Relaxed structures: amorphous SiO2/HfO2 with an oxide layer of 75% Ag and 25% Sm

Each slab has the added oxide between SiO2 below and HfO2 above. Learned potentials melted, quenched and relaxed it. DFT then relaxed only its middle, for up to 12 steps.

A slab (Ag6Hf24O102Si24Sm2), relaxed in r2SCAN:
158
Lattice="10.5 0 0 0 10.5 0 0 0 29" pbc="T T F"
O 2.177 1.953 5.135
O 4.917 3.121 5.397
O 10.025 1.533 5.553
O 7.594 2.522 5.649
O 1.139 9.95 5.655
O 7.888 10.375 5.782
Si 1.027 1.058 5.913
Si 3.613 2.255 5.908
O 4.228 0.771 6.082
Si 8.544 1.323 6.198
Si 6.32 3.353 6.234
O 6.665 4.953 6.241
O 7.317 7.693 6.179
O 0.892 7.412 6.394
O 9.104 5.886 6.515
O 3.289 8.769 6.533
O 0.946 4.78 6.736
Si 1.653 8.799 6.702
Si 7.544 6.204 6.822
Si 7.343 9.203 6.782
Si 0.102 6.146 7.043
Si 4.272 9.977 7.051
O 3.107 3.1 7.208
O 5.803 9.532 7.174
O 1.308 1.248 7.519
O 6.145 2.661 7.712
Si 2.081 4.221 7.743
O 8.712 1.345 7.842
O 3.034 5.487 8.099
O 8.376 9.32 8.062
O 1.35 9.315 8.244
O 3.615 0.023 8.437
O 7.179 6.339 8.4
Si 2.012 0.276 8.63
O 10.498 6.438 8.623
Si 8.544 0.18 8.966
O 1.504 3.743 9.166
O 5.177 4.487 9.15
Si 5.683 2.96 9.279
Si 4.061 5.623 9.298
O 4.823 7.044 9.347
Si 6.41 6.928 9.694
O 9.825 0.045 9.921
O 7.211 0.292 9.912
O 4.45 2.181 10.03
O 2.008 0.95 10.085
O 7.026 2.932 10.213
Si 10.42 6.486 10.253
O 6.952 8.304 10.309
Si 1.89 4.324 10.634
O 3.189 5.349 10.642
O 8.875 6.217 10.582
O 6.445 5.845 10.947
O 0.391 7.863 10.932
Si 3.155 1.716 11
O 0.657 5.255 11.056
Si 7.001 9.699 11.129
Si 9.698 0.334 11.522
O 2.342 3.075 11.525
O 9.273 1.926 11.567
Si 7.815 2.713 11.628
Si 7.883 5.744 11.732
O 8.363 10.004 12.061
O 8.107 4.223 12.192
O 3.537 0.895 12.277
Ag 5.067 4.642 12.283
O 5.923 9.844 12.259
O 0.412 10.126 12.3
Si 0.748 8.48 12.429
O 6.931 1.945 12.716
O 2.307 8.306 12.736
O 7.803 6.883 12.845
Sm 3.999 9.582 13.446
O 10.328 7.812 13.586
Ag 3.452 6.344 13.781
O 4.265 3.812 14.008
O 5.39 7.607 14.013
Hf 7.316 0.481 14.056
Si 6.989 7.456 14.115
O 9.224 1.097 14.505
O 9.681 4.715 14.451
O 7.455 8.962 14.605
O 5.377 0.497 14.803
Ag 2.107 3.687 14.897
Hf 5.099 2.582 15.223
O 1.648 6.086 15.168
Hf 10.212 6.519 15.157
Hf 9.202 3.038 15.307
O 7.445 6.432 15.284
O 7.165 2.248 15.438
Ag 10.235 9.91 15.52
O 3.531 8.721 15.778
O 0.351 2.946 16.329
O 0.637 8.123 16.439
Sm 5.784 8.895 16.399
O 3.682 2.253 16.488
Hf 2.412 7.356 16.639
O 5.718 3.951 16.878
O 9.476 6.006 17.033
O 7.148 0.192 17.053
O 8.352 3.755 17.081
Hf 7.14 5.585 17.091
O 5.372 6.717 17.237
O 2.366 4.916 17.449
Hf 7.175 2.185 17.675
O 7.756 7.884 17.689
Hf 0.724 3.958 18.018
Ag 3.578 0.271 18.095
Hf 3.869 3.567 18.121
O 3.118 7.87 18.509
O 5.392 2.01 18.615
O 2.085 2.559 18.575
O 8.727 1.351 18.669
Hf 7.815 9.787 18.721
O 5.794 9.063 18.768
Hf 9.189 6.931 18.875
Hf 4.906 7.257 19.092
O 9.584 8.865 19.145
O 7.415 5.709 19.156
O 4.252 5.287 19.261
O 0.193 5.564 19.257
Ag 1.3 8.853 19.374
O 0.169 3.193 20.027
O 7.268 3.062 20.13
O 3.774 3.117 20.262
O 7.197 0.408 20.399
O 3.65 0.647 20.436
O 0.306 0.736 20.502
Hf 9.053 2.053 20.62
Hf 1.963 2.096 20.674
Hf 5.493 2.117 20.696
O 1.984 6.544 21.044
O 5.486 6.543 21.038
O 8.998 6.54 21.043
Hf 0.256 5.006 21.242
Hf 3.755 5.01 21.241
Hf 7.26 5.007 21.24
O 2.005 4.021 21.739
O 5.506 4.024 21.738
O 9.004 4.017 21.748
O 1.989 9.114 21.72
O 5.494 9.116 21.709
O 8.989 9.11 21.723
Hf 0.234 10.213 22.268
Hf 3.736 10.215 22.258
Hf 7.237 10.215 22.269
O 8.995 1.047 22.441
O 1.994 1.051 22.423
O 5.493 1.051 22.425
Hf 1.991 7.446 22.849
Hf 5.492 7.451 22.844
Hf 8.995 7.443 22.851
O 0.246 6.192 22.988
O 3.745 6.196 22.981
O 7.245 6.198 22.979
O 0.241 8.633 23.569
O 3.747 8.637 23.561
O 7.235 8.636 23.569

A slab (Ag6Hf24O102Si24Sm2), relaxed in r2SCAN:
158
Lattice="10.5 0 0 0 10.5 0 0 0 28" pbc="T T F"
O 7.251 0.693 5.095
O 0.292 7.362 5.126
O 4.544 0.043 5.179
O 9.718 9.804 5.211
O 3.735 7.748 5.32
O 1.915 9.595 5.251
O 0.119 4.393 5.544
O 5.562 2.706 5.569
Si 5.759 1.071 5.732
Si 0.486 8.895 5.696
Si 3.477 9.357 5.701
Si 8.717 0.44 5.827
O 9.642 1.796 5.826
O 4.323 5.068 5.826
Si 0.344 5.976 6.023
Si 3.5 6.407 6.282
Si 5.507 4.121 6.441
Si 10.071 3.192 6.538
O 1.92 6.02 6.5
O 6.832 5.11 6.573
O 9.479 6.137 6.952
O 5.866 0.78 7.329
O 8.721 3.647 7.303
O 0.529 8.757 7.33
O 3.595 9.379 7.33
O 8.28 10.356 7.299
Si 8.234 5.179 7.44
O 4.152 6.838 7.709
O 6.113 8.684 7.715
O 0.654 3.058 7.754
O 5.189 3.599 7.949
Si 6.819 10.139 7.982
Si 4.563 8.34 8.134
O 0.574 0.648 8.326
Si 0.458 9.596 8.702
O 8.855 1.894 8.908
Si 10.472 2.02 8.928
O 7.807 5.554 8.949
O 6.984 0.22 9.526
Si 4.985 3.664 9.529
O 9.66 9.101 9.508
Ag 1.795 4.664 9.586
O 1.757 9.197 9.659
O 4.838 5.284 9.823
O 4.704 8.102 9.752
Si 7.56 1.722 9.921
O 6.3 2.765 9.963
O 3.557 3.048 9.981
O 0.353 2.425 10.459
Si 8.241 5.581 10.524
Si 4.388 6.673 10.54
O 9.475 4.519 10.626
O 2.752 6.854 10.675
O 8.58 7.11 10.862
Ag 3.634 1.176 11.04
Si 1.972 8.292 11.026
Si 9.56 8.375 10.974
O 8.327 2.073 11.311
Si 9.624 3.08 11.442
O 0.502 7.746 11.402
O 7.153 5.075 11.576
Ag 2.726 3.815 12.017
O 5.044 6.509 11.997
O 9.152 9.519 11.974
O 2.7 9.175 12.158
O 5.089 3.808 12.605
Si 5.893 5.213 12.614
O 4.584 0.355 12.79
O 9.924 3.361 12.958
Si 3.627 9.674 13.507
Si 9.104 9.698 13.614
O 1.888 4.794 13.68
O 9.098 0.774 13.844
Hf 5.23 2.013 13.839
Ag 3.139 6.645 13.943
O 4.458 8.403 14.011
O 6.305 5.669 14.102
Ag 0.105 5.937 14.107
O 7.825 8.929 14.124
O 0.048 9.101 14.205
O 6.999 2.835 14.332
Hf 9.114 2.534 14.683
O 2.815 10.374 14.707
O 3.583 2.574 14.769
Sm 6.345 7.875 15.329
O 5.364 0.832 15.445
Hf 2.235 3.979 15.527
O 0.478 2.454 15.589
O 9.621 7.181 15.606
Si 0.041 8.506 15.728
O 8.69 4.255 15.786
Hf 6.735 4.466 15.781
O 3.703 5.323 15.965
Hf 3.327 1.019 16.344
O 8.506 1.498 16.522
O 1.438 8.045 16.532
O 9.951 9.652 16.723
O 7.046 6.111 16.765
O 1.213 5.194 16.854
O 6.095 3.032 17.027
O 4.685 7.733 16.981
O 6.922 9.446 16.983
Hf 6.589 1.035 17.107
Hf 10.418 1.278 17.256
O 2.687 2.836 17.251
Hf 2.974 6.722 17.277
O 1.753 0.251 17.404
Sm 9.273 5.884 17.376
O 4.557 0.315 17.797
O 0.042 2.734 18.487
Ag 4.79 3.812 18.541
Hf 5.106 8.954 18.522
Hf 1.069 9.119 18.493
Hf 1.387 4.132 18.642
O 9.89 7.935 18.579
Hf 8.296 9.212 18.612
O 2.986 8.373 18.72
O 3.056 5.533 18.91
O 10.116 0.092 19.031
O 6.921 0.39 19.018
O 10.444 5.403 19.133
O 6.785 8.03 19.124
O 1.466 4.322 20.682
O 4.965 4.32 20.68
O 8.462 4.322 20.683
O 1.467 9.572 20.679
O 4.964 9.569 20.681
O 8.463 9.572 20.678
O 1.466 1.599 20.875
O 4.964 1.596 20.875
O 8.464 1.598 20.874
O 1.464 6.847 20.873
O 4.964 6.844 20.875
O 8.464 6.847 20.874
Hf 3.214 0.481 21.166
Hf 6.714 0.481 21.165
Hf 10.214 0.484 21.162
Hf 3.213 5.731 21.163
Hf 6.713 5.731 21.166
Hf 10.213 5.732 21.166
Hf 1.466 3.067 22.266
Hf 4.965 3.066 22.264
Hf 8.464 3.067 22.265
Hf 1.465 8.317 22.262
Hf 4.965 8.315 22.264
Hf 8.464 8.317 22.262
O 3.215 4.358 22.636
O 6.712 4.358 22.638
O 10.214 4.361 22.638
O 3.214 9.608 22.638
O 6.715 9.608 22.637
O 10.213 9.61 22.631
O 3.214 1.917 22.692
O 6.715 1.917 22.691
O 10.214 1.919 22.69
O 3.213 7.167 22.688
O 6.714 7.167 22.691
O 10.214 7.17 22.689

A slab (Ag6Hf24O102Si24Sm2), relaxed in r2SCAN:
158
Lattice="10.5 0 0 0 10.5 0 0 0 29" pbc="T T F"
O 6.674 5.241 5.305
O 9.338 4.465 5.445
O 5.724 2.921 5.549
O 8.583 6.984 5.534
O 5.652 0.36 5.678
O 0.932 2.723 5.821
O 3.814 4.537 5.76
O 0.122 8.522 5.776
O 7.84 9.416 5.772
Si 8.158 5.497 5.934
O 5.369 8.294 5.925
O 1.144 0.239 6.019
Si 5.435 4.437 6.003
O 3.397 1.702 6.112
O 3.029 6.829 6.141
Si 9.041 8.372 6.19
Si 5.002 1.686 6.295
Si 6.322 9.556 6.338
Si 0.051 3.935 6.399
Si 1.845 1.586 6.521
O 1.177 5.092 6.621
Si 1.333 9.261 6.623
Si 2.759 5.348 6.722
O 2.973 9.179 6.666
Si 4.019 7.942 6.756
O 5.596 4.886 7.566
O 8.157 5.403 7.562
O 5.412 1.902 7.84
O 9.838 3.473 7.794
O 8.956 8.503 7.812
O 6.14 9.698 7.956
O 1.737 1.59 8.141
O 4.577 7.365 8.193
O 0.969 8.95 8.18
O 3.217 5.222 8.305
Si 8.679 4.283 8.612
Si 4.744 5.787 8.618
Si 9.995 9.21 8.825
O 9.903 0.354 8.874
O 7.448 3.324 9.07
Si 6.115 2.393 9.248
Si 0.776 1.16 9.414
Si 5.825 9.982 9.497
O 4.208 9.889 9.636
Ag 1.466 4.428 9.913
O 6.452 0.943 9.962
O 9.254 4.845 9.999
O 5.404 5.875 10.057
O 5.037 3.12 10.232
O 9.92 8.449 10.221
O 1.727 0.165 10.323
O 0.369 2.37 10.367
O 6.602 8.92 10.42
Si 3.069 9.89 10.79
O 2.627 8.39 11.272
Si 8.676 4.413 11.52
O 8.007 2.917 11.599
O 2.74 3.446 11.614
Si 5.905 5.886 11.618
O 9.232 0.017 11.651
Si 4.332 3.422 11.705
O 7.439 5.447 11.743
Si 9.607 8.943 11.726
O 3.804 0.09 12.037
Si 6.804 8.632 12.013
O 4.926 4.818 12.316
O 5.799 7.368 12.313
O 8.326 8.121 12.275
Hf 7.882 1.156 12.476
O 9.939 4.492 12.476
Sm 0.716 2.695 12.562
Si 1.898 8.058 12.7
O 0.379 8.668 12.658
O 4.845 2.296 12.804
O 6.62 10.001 12.855
Si 3.884 1.071 13.322
O 1.946 6.55 13.265
O 2.349 1.504 13.693
O 9.128 1.646 13.824
O 2.607 8.823 13.951
O 4.396 0.413 14.713
Ag 5.096 8.79 14.817
Hf 2.442 6.931 15.206
O 4.399 6.75 15.32
Sm 2.205 0 15.469
Ag 8.82 1.022 15.791
O 1.631 5.305 15.973
Ag 4.76 4.9 16.169
O 1.422 8.451 16.241
O 0.688 1.419 16.349
O 5.45 3.362 17.527
Ag 6.265 8.503 17.532
O 7.959 0.301 17.657
O 2.775 3.348 17.767
O 7.622 6.763 17.845
O 2.834 6.879 17.793
O 7.915 3.265 17.93
Hf 1.679 5.175 17.938
O 2.363 10.483 17.892
O 5.262 10.372 18.025
Hf 1.317 1.918 18.076
Hf 6.436 1.606 18.172
Hf 6.8 4.936 18.199
Hf 1.535 8.36 18.216
O 0.241 3.742 18.393
O 0.298 6.577 18.586
O 10.167 8.92 18.881
O 10.27 1.407 19.319
Ag 4.529 7.091 19.33
Hf 8.997 7.106 19.317
Hf 3.774 0.078 19.391
Hf 4.012 3.522 19.41
Hf 8.913 10.375 19.361
Hf 9.2 3.19 19.454
O 5.104 1.767 19.646
O 5.466 4.978 19.584
O 2.598 4.946 19.85
O 8.245 5.135 19.769
O 7.742 1.634 19.885
O 2.595 1.718 19.858
O 7.819 8.693 19.912
O 2.718 8.837 19.855
O 3.812 3.413 21.523
O 9.063 3.427 21.529
O 3.819 6.908 21.531
O 9.071 6.932 21.54
O 3.818 10.41 21.528
O 9.069 10.418 21.532
O 1.283 3.416 21.716
O 6.535 3.422 21.723
O 1.289 6.919 21.727
O 6.541 6.921 21.735
O 1.288 10.416 21.724
O 6.539 10.417 21.728
Hf 2.399 1.667 22.005
Hf 7.649 1.671 22.009
Hf 2.403 5.165 22.006
Hf 7.653 5.171 22.019
Hf 2.404 8.667 22.011
Hf 7.657 8.671 22.023
Hf 5.061 3.415 23.111
Hf 10.315 3.42 23.112
Hf 5.066 6.914 23.119
Hf 10.321 6.921 23.122
Hf 5.065 10.415 23.116
Hf 10.316 10.42 23.117
O 0.959 1.671 23.535
O 3.764 1.666 23.482
O 6.206 1.668 23.534
O 9.015 1.679 23.483
O 0.965 5.166 23.534
O 3.768 5.159 23.485
O 6.211 5.164 23.544
O 9.022 5.175 23.492
O 0.964 8.671 23.54
O 3.769 8.663 23.489
O 6.211 8.668 23.546
O 9.021 8.679 23.503

A slab (Ag6Hf24O102Si24Sm2), relaxed in r2SCAN:
158
Lattice="10.5 0 0 0 10.5 0 0 0 29" pbc="T T F"
O 9.456 5.36 5.43
O 4.896 7.964 5.425
O 6.75 5.894 5.451
O 4.37 0.25 5.726
O 0.571 7.324 5.726
O 1.628 4.806 5.812
O 2.514 9.02 5.827
O 4.18 5.397 5.884
Si 5.356 6.507 6.045
Si 4.083 9.208 6.15
O 6.089 2.103 6.192
O 3.513 2.834 6.171
Si 0.357 5.767 6.165
O 0.042 10.028 6.18
Si 8.049 5.33 6.256
Si 1.043 8.726 6.386
Si 4.574 1.642 6.544
Si 3.06 4.377 6.484
O 7.927 3.803 6.765
O 8.487 1.21 6.962
Si 7.349 2.369 7.173
Si 9.803 0.37 7.384
O 8.207 6.273 7.577
O 5.62 6.753 7.627
O 4.476 9.098 7.731
O 0.142 5.611 7.786
O 1.114 8.47 7.979
O 4.504 1.344 8.149
O 0.369 1.413 8.089
O 2.906 4.525 8.108
O 9.441 9.755 8.513
Si 4.758 7.742 8.565
O 6.78 2.412 8.709
Si 9.351 6.058 8.691
O 3.315 7.041 8.731
Si 0.017 8.71 9.136
O 0.617 3.541 9.297
Si 5.595 1.457 9.365
Si 1.952 4.402 9.394
Si 0.083 2.063 9.525
O 9.707 7.402 9.531
O 8.968 4.97 9.73
O 6.149 0.005 9.763
O 5.518 7.995 9.931
O 9.175 1.881 10.148
O 1.663 5.807 10.146
Si 2.985 6.723 10.341
O 2.774 3.515 10.496
O 0.643 9.373 10.455
O 1.232 1.388 10.726
O 5.22 2.178 10.785
Si 6.037 9.251 10.822
Sm 7.902 3.639 11.049
O 6.596 5.428 11.239
O 4.08 5.908 11.173
O 2.731 7.997 11.275
O 7.412 8.91 11.517
Si 1.969 2.686 11.604
Si 0.95 10.416 11.632
Ag 8.337 6.941 11.702
Ag 8.164 0.47 11.809
O 4.814 9.565 11.854
Si 5.301 5.452 12.125
Si 4.676 2.433 12.336
O 0.684 3.294 12.293
Si 3.421 8.956 12.41
O 2.315 10.14 12.407
O 3.101 2.087 12.537
O 9.126 4.946 12.588
O 10.302 0.174 12.665
O 4.902 3.978 12.662
Ag 0.222 7.597 12.915
O 7.853 2.485 12.976
Si 10.488 4.444 13.247
O 5.419 1.61 13.475
O 1.075 5.629 13.46
O 5.549 6.295 13.511
O 3.553 8.303 13.863
Si 6.9 1.929 14.124
Ag 9.617 9.616 14.293
Ag 7.993 6.647 14.412
O 7.379 0.407 14.471
O 10.457 3.849 14.79
Hf 4.491 6.961 15.032
O 3.005 5.773 15.283
O 10.013 6.751 15.398
O 6.869 2.815 15.476
Hf 1.108 5.518 15.591
O 5.898 8.296 15.868
O 8.763 8.984 16.094
Hf 7.016 10.013 16.159
Sm 10.038 2.441 16.592
O 1.472 1.415 16.83
O 5.513 0.75 16.993
O 8.204 1.029 17.134
O 4.92 6.081 17.102
O 1.211 4.117 17.244
O 1.138 6.767 17.3
Hf 9.712 7.591 17.279
O 4.608 3.287 17.392
Hf 6.629 2.564 17.48
O 7.942 6.658 17.477
Hf 2.784 2.556 17.746
O 8.506 3.717 17.665
Hf 5.926 7.648 17.87
O 6.947 9.381 18.277
O 4.388 8.77 18.387
O 9.844 9.089 18.604
Ag 1.352 10.227 18.589
Hf 4.996 0.042 18.844
Hf 4.63 4.939 18.852
Hf 8.077 5.215 18.886
Hf 1.441 5.49 18.869
Hf 8.601 0.103 18.952
O 6.418 3.988 18.989
O 3.329 1.196 19.139
O 2.84 3.946 19.189
O 9.969 6.151 19.22
O 6.645 1.29 19.331
O 9.936 1.47 19.327
O 3.117 6.431 19.351
O 6.365 6.45 19.424
O 1.294 0.047 21
O 4.804 0.047 21.001
O 8.295 0.045 21.004
O 1.294 5.297 21
O 4.801 5.298 21.002
O 8.295 5.294 21.004
O 1.294 2.57 21.193
O 4.796 2.572 21.195
O 8.293 2.57 21.2
O 1.296 7.821 21.192
O 4.798 7.822 21.196
O 8.296 7.82 21.198
Hf 3.046 1.458 21.484
Hf 6.545 1.454 21.489
Hf 10.043 1.455 21.487
Hf 3.047 6.707 21.484
Hf 6.547 6.705 21.488
Hf 10.045 6.706 21.486
Hf 1.295 4.041 22.582
Hf 4.796 4.041 22.584
Hf 8.295 4.041 22.587
Hf 1.297 9.291 22.582
Hf 4.799 9.291 22.585
Hf 8.298 9.29 22.587
O 3.047 0.084 22.953
O 6.546 0.081 22.963
O 10.046 0.083 22.959
O 3.044 2.893 23.008
O 6.543 2.891 23.014
O 10.046 2.893 23.011
O 3.045 5.333 22.954
O 6.545 5.331 22.961
O 10.044 5.333 22.958
O 3.047 8.143 23.009
O 6.547 8.14 23.013
O 10.049 8.143 23.01

A slab (Ag6Hf24O102Si24Sm2), relaxed in r2SCAN:
158
Lattice="10.5 0 0 0 10.5 0 0 0 29" pbc="T T F"
O 3.771 7.743 5.364
O 9.585 5.311 5.468
O 9.933 0.17 5.642
O 9.465 2.635 5.591
O 1.26 6.575 5.641
O 5.697 9.625 5.645
O 1.648 9.165 5.742
O 7.476 1.032 6.005
O 9.752 8.157 6.021
O 6.062 6.858 6.136
Si 2.315 7.725 6.061
Si 10.224 6.617 6.206
Si 5.131 8.196 6.151
O 4.958 1.707 6.342
Si 9.016 1.282 6.359
Si 9.757 3.975 6.396
Si 0.182 9.459 6.358
Si 6.038 0.501 6.468
O 5.662 4.224 6.71
O 0.708 3.971 7.113
Si 4.71 3.021 7.28
O 3.136 3.356 7.308
Si 5.891 5.716 7.31
O 8.655 4.036 7.585
O 2.402 7.455 7.671
O 4.741 8.423 7.722
O 9.818 6.382 7.777
O 0.458 9.829 7.934
O 6.136 0.165 8.027
O 9.345 1.273 7.979
Si 1.774 3.389 8.178
O 4.539 5.926 8.201
O 7.151 5.95 8.299
Si 8.667 5.42 8.418
Si 3.788 7.325 8.478
O 1.317 1.88 8.609
Si 0.189 0.711 8.768
O 5.104 2.772 8.824
O 1.779 4.38 9.449
Si 6.218 10.383 9.579
O 9.004 5.294 9.995
O 3.628 7.798 10.005
O 6.998 8.991 9.964
O 6.896 1.256 10.142
Si 5.998 2.627 10.18
O 4.721 10.219 10.228
O 10.399 0.325 10.296
O 6.795 4.015 10.298
Si 7.78 5.059 11.035
Si 4.134 8.937 11.031
Si 1.901 4.403 11.097
O 2.764 2.998 11.338
O 7.116 6.532 11.271
Si 6.897 8.132 11.371
Ag 10.488 2.236 11.534
O 5.244 2.406 11.593
O 2.738 5.666 11.641
O 5.371 8.357 11.941
Sm 10.195 9.236 11.901
O 0.595 4.239 12.015
O 2.892 9.362 11.979
O 8.001 8.82 12.327
Si 3.875 2.599 12.399
O 8.214 4.346 12.398
O 0.888 0.168 13.025
O 0.21 7.333 13.015
O 3.439 1.221 13.158
Si 2.466 10.411 13.192
O 4.129 3.834 13.465
Sm 2.388 5.99 13.762
Si 8.23 4.352 14.011
Ag 7.072 9.537 14.197
Si 10.007 6.976 14.434
O 6.671 4.543 14.472
O 9.165 5.581 14.474
O 2.635 9.615 14.596
O 8.739 2.968 14.668
Si 5.073 4.421 14.693
O 4.502 5.932 14.915
O 9.037 8.105 15.042
O 0.846 6.889 15.384
O 1.983 4.701 15.645
O 4.769 3.316 15.858
O 10 0.207 16.029
O 1.801 1.595 16.202
Hf 1.613 10.169 16.209
O 7.442 10.448 16.155
Hf 8.775 1.791 16.254
Ag 5.789 7.007 16.36
Ag 5.304 10.088 16.573
Hf 2.725 3.243 16.721
Hf 8.904 9.094 16.79
Hf 1.014 5.916 17.203
O 0.443 8.774 17.312
O 7.176 2.226 17.414
O 9.6 5.945 17.38
O 3.232 9.841 17.392
O 7.414 7.747 17.694
O 9.724 2.559 17.757
O 4.03 4.591 17.834
O 3.912 1.843 17.914
Hf 5.417 3.145 17.957
O 1.425 4.095 18.109
O 6.859 4.524 18.612
Hf 8.259 5.931 18.823
O 8.906 9.563 18.832
O 1.555 6.919 18.91
Ag 4.014 7.569 18.863
Hf 3.558 0.301 19.192
Hf 7.899 2.816 19.345
O 5.421 9.871 19.316
Hf 0.434 2.928 19.428
Hf 0.414 8.572 19.363
Hf 7.073 8.81 19.518
O 9.288 4.359 19.66
O 2.002 9.668 19.689
O 5.962 2.2 19.782
Ag 3.8 4.895 19.849
O 2.123 1.837 19.883
O 6.144 7.072 19.9
O 9.388 1.679 20.022
O 9.253 7.252 19.966
O 0.54 3.159 21.56
O 4.046 3.159 21.554
O 7.544 3.16 21.557
O 0.545 8.41 21.57
O 4.047 8.411 21.57
O 7.548 8.413 21.572
O 0.544 0.633 21.758
O 4.045 0.631 21.757
O 7.545 0.632 21.765
O 0.546 5.884 21.758
O 4.046 5.885 21.753
O 7.545 5.887 21.759
Hf 2.295 1.749 22.041
Hf 5.794 1.747 22.042
Hf 9.294 1.75 22.046
Hf 2.296 7.001 22.051
Hf 5.795 7.002 22.05
Hf 9.296 7.003 22.052
Hf 0.544 4.413 23.144
Hf 4.045 4.412 23.139
Hf 7.543 4.411 23.142
Hf 0.544 9.666 23.153
Hf 4.044 9.666 23.154
Hf 7.545 9.664 23.157
O 2.296 3.12 23.51
O 5.793 3.118 23.511
O 9.291 3.12 23.517
O 2.295 8.372 23.524
O 5.796 8.37 23.526
O 9.297 8.372 23.528
O 2.294 0.316 23.575
O 5.791 0.313 23.578
O 9.296 0.315 23.579
O 2.296 5.56 23.572
O 5.792 5.559 23.572
O 9.294 5.56 23.572

A slab (Ag6Hf24O102Si24Sm2), relaxed in r2SCAN:
158
Lattice="10.5 0 0 0 10.5 0 0 0 29" pbc="T T F"
O 0.125 0.099 5.34
O 0.422 7.996 5.398
O 2.744 9.601 5.547
O 8.546 9.056 5.644
O 8.246 1.367 5.765
Si 1.164 9.407 5.806
O 7.656 3.997 5.949
O 8.871 6.288 5.907
Si 9.131 0.048 6.047
Si 9.46 7.758 6.128
O 4.395 0.877 6.497
O 6.388 6.367 6.484
O 4.925 8.612 6.562
Si 7.702 5.45 6.683
Si 3.871 9.848 6.732
Si 7.792 2.586 6.754
O 3.899 6.18 7.204
Si 5.206 7.167 7.245
O 3.931 3.467 7.308
O 6.352 2.299 7.408
O 1.158 9.436 7.418
Si 4.771 2.083 7.54
O 9.299 10.493 7.676
O 9.624 7.905 7.763
O 8.867 2.793 7.965
Si 3.706 4.853 8.14
Si 10.282 9.322 8.224
O 7.91 5.144 8.289
O 3.472 9.816 8.32
O 2.251 5.004 8.839
O 5.641 7.363 8.81
O 4.45 1.598 9.053
Si 8.786 3.986 9.076
Si 3.252 0.487 9.439
O 4.801 4.962 9.369
O 1.889 1.248 9.479
O 10.271 4.403 9.488
O 10.438 9.251 9.835
Si 1.098 5.21 9.948
Si 5.489 6.321 10.022
O 0.66 6.729 10.17
Ag 10.44 1.095 10.404
O 7.915 3.537 10.371
O 6.937 5.949 10.642
O 3.743 10.37 10.877
Si 0.391 8.117 10.994
Ag 4.376 2.86 11.11
O 4.589 6.952 11.191
O 1.656 4.571 11.362
Si 7.222 4.572 11.426
O 1.895 8.53 11.46
O 10.29 2.773 11.916
Si 2.981 9.55 12.049
O 9.806 8.046 12.141
O 5.938 4.065 12.21
Si 1.155 3.565 12.509
O 8.406 4.827 12.578
Si 4.827 7.335 12.768
O 2.147 0.067 12.981
O 2.393 2.675 13.037
Si 9.309 3.524 13.031
O 4.135 8.818 12.952
O 6.387 7.223 13.212
O 8.292 2.456 13.62
O 0.174 4.176 13.727
O 4.075 6.243 13.714
Si 2.275 1.293 14.011
Sm 8.628 7.566 14.011
Sm 5.915 5.079 14.328
O 6.615 0.553 14.615
Si 7.258 2.017 14.84
O 3.647 1.09 14.858
O 0.971 1.484 14.887
O 6.01 3.011 15.014
O 10.492 7.033 15.027
Ag 10.072 10.469 15.286
Ag 4.196 7.366 15.64
O 8.527 9.102 15.639
O 7.521 5.859 15.738
Hf 5.152 10.472 15.825
Si 1.177 7.207 16.031
O 2.055 8.622 16.011
O 8.223 2.111 16.122
Ag 0.061 3.143 16.053
Ag 3.827 2.823 16.172
O 2.135 5.874 16.158
O 5.886 8.723 16.291
O 6.315 0.591 17.416
Hf 7.64 9.192 17.37
O 3.878 10.439 17.536
Hf 7.807 5.497 17.649
O 9.247 4.032 17.724
O 3.984 4.266 17.699
O 0.792 7.324 17.666
O 6.639 3.835 17.824
O 8.504 7.433 17.943
O 8.861 0.283 17.952
O 3.506 7.388 18.014
Hf 2.312 9.155 17.996
O 1.433 0.692 18.126
Hf 7.661 2.095 18.062
Hf 2.416 5.539 18.135
O 1.549 3.494 18.18
Si 1.939 2.057 18.886
O 6.153 5.956 18.954
O 6.116 9.071 19.1
Hf 4.993 0.306 19.22
Hf 5.176 4.048 19.242
Hf 10.178 0.268 19.447
Hf 10.019 7.394 19.351
Hf 4.921 7.47 19.429
O 0.845 9.081 19.42
O 5.992 2.083 19.46
Hf 10.271 3.949 19.456
O 0.897 5.646 19.518
O 3.406 2.001 19.597
O 8.812 2.206 19.768
O 8.86 5.584 19.798
O 3.582 9.224 19.817
O 3.707 5.596 19.857
O 8.904 9.115 19.91
O 0.779 2.099 20.024
O 4.724 0.379 21.474
O 9.976 0.38 21.485
O 4.724 3.886 21.479
O 9.976 3.883 21.486
O 4.724 7.379 21.476
O 9.977 7.377 21.485
O 2.197 0.379 21.672
O 7.449 0.38 21.675
O 2.195 3.883 21.666
O 7.45 3.881 21.676
O 2.194 7.377 21.672
O 7.448 7.381 21.678
Hf 3.313 2.132 21.953
Hf 8.566 2.13 21.966
Hf 3.315 5.63 21.958
Hf 8.566 5.632 21.97
Hf 3.312 9.128 21.956
Hf 8.564 9.131 21.968
Hf 0.732 0.379 23.067
Hf 5.975 0.379 23.06
Hf 0.732 3.879 23.067
Hf 5.978 3.881 23.063
Hf 0.73 7.378 23.07
Hf 5.974 7.38 23.064
O 4.682 2.131 23.428
O 9.936 2.13 23.44
O 4.68 5.639 23.437
O 9.934 5.636 23.446
O 4.681 9.132 23.429
O 9.937 9.132 23.439
O 1.879 2.132 23.483
O 7.123 2.13 23.487
O 1.878 5.625 23.49
O 7.122 5.629 23.491
O 1.88 9.127 23.489
O 7.123 9.131 23.491
